Relaxed structures: Fe2Pd4CuPt

Hydrostatic pressure was applied to Fe2Pd4CuPt. The atoms and the lattice relaxed at each pressure.

Fe2Pd4CuPt (Cmmm), at 4 GPa, spin-polarized, relaxed in r2SCAN:
{"group": "Cmmm", "cell": {"a": 5.452, "b": 7.377, "c": 5.479}, "sites": [["Cu", "2d", 0, 0, 0.5], ["Fe", "2a", 0, 0, 0], ["Fe", "2c", 0, 0.5, 0.5], ["Pd", "8m", 0.25, 0.25, 0.2552], ["Pt", "2b", 0, 0.5, 0]]}

Fe2Pd4CuPt (Cmmm), at 4 GPa, spin-polarized, relaxed in PBEsol:
{"group": "Cmmm", "cell": {"a": 5.378, "b": 7.398, "c": 5.395}, "sites": [["Cu", "2d", 0, 0, 0.5], ["Fe", "2a", 0, 0, 0], ["Fe", "2c", 0, 0.5, 0.5], ["Pd", "8m", 0.25, 0.25, 0.2548], ["Pt", "2b", 0, 0.5, 0]]}

Fe2Pd4CuPt (Cmmm), at 8 GPa, spin-polarized, relaxed in r2SCAN:
{"group": "Cmmm", "cell": {"a": 5.415, "b": 7.34, "c": 5.444}, "sites": [["Cu", "2d", 0, 0, 0.5], ["Fe", "2a", 0, 0, 0], ["Fe", "2c", 0, 0.5, 0.5], ["Pd", "8m", 0.25, 0.25, 0.2553], ["Pt", "2b", 0, 0.5, 0]]}

Fe2Pd4CuPt (Cmmm), at 8 GPa, spin-polarized, relaxed in PBEsol:
{"group": "Cmmm", "cell": {"a": 5.346, "b": 7.361, "c": 5.361}, "sites": [["Cu", "2d", 0, 0, 0.5], ["Fe", "2a", 0, 0, 0], ["Fe", "2c", 0, 0.5, 0.5], ["Pd", "8m", 0.25, 0.25, 0.2549], ["Pt", "2b", 0, 0.5, 0]]}

Fe2Pd4CuPt (Cmmm), at 12 GPa, spin-polarized, relaxed in r2SCAN:
{"group": "Cmmm", "cell": {"a": 5.382, "b": 7.306, "c": 5.412}, "sites": [["Cu", "2d", 0, 0, 0.5], ["Fe", "2a", 0, 0, 0], ["Fe", "2c", 0, 0.5, 0.5], ["Pd", "8m", 0.25, 0.25, 0.2554], ["Pt", "2b", 0, 0.5, 0]]}

Fe2Pd4CuPt (Cmmm), at 12 GPa, spin-polarized, relaxed in PBEsol:
{"group": "Cmmm", "cell": {"a": 5.317, "b": 7.325, "c": 5.332}, "sites": [["Cu", "2d", 0, 0, 0.5], ["Fe", "2a", 0, 0, 0], ["Fe", "2c", 0, 0.5, 0.5], ["Pd", "8m", 0.25, 0.25, 0.2551], ["Pt", "2b", 0, 0.5, 0]]}

Fe2Pd4CuPt (Cmmm), at 16 GPa, spin-polarized, relaxed in r2SCAN:
{"group": "Cmmm", "cell": {"a": 5.352, "b": 7.271, "c": 5.383}, "sites": [["Cu", "2d", 0, 0, 0.5], ["Fe", "2a", 0, 0, 0], ["Fe", "2c", 0, 0.5, 0.5], ["Pd", "8m", 0.25, 0.25, 0.2555], ["Pt", "2b", 0, 0.5, 0]]}

Fe2Pd4CuPt (Cmmm), at 16 GPa, spin-polarized, relaxed in PBEsol:
{"group": "Cmmm", "cell": {"a": 5.29, "b": 7.292, "c": 5.305}, "sites": [["Cu", "2d", 0, 0, 0.5], ["Fe", "2a", 0, 0, 0], ["Fe", "2c", 0, 0.5, 0.5], ["Pd", "8m", 0.25, 0.25, 0.2552], ["Pt", "2b", 0, 0.5, 0]]}

Fe2Pd4CuPt (Cmmm), at 16 GPa, spin-polarized, relaxed in HSE06:
{"group": "Cmmm", "cell": {"a": 5.4, "b": 7.214, "c": 5.428}, "sites": [["Cu", "2d", 0, 0, 0.5], ["Fe", "2a", 0, 0, 0], ["Fe", "2c", 0, 0.5, 0.5], ["Pd", "8m", 0.25, 0.25, 0.2552], ["Pt", "2b", 0, 0.5, 0]]}
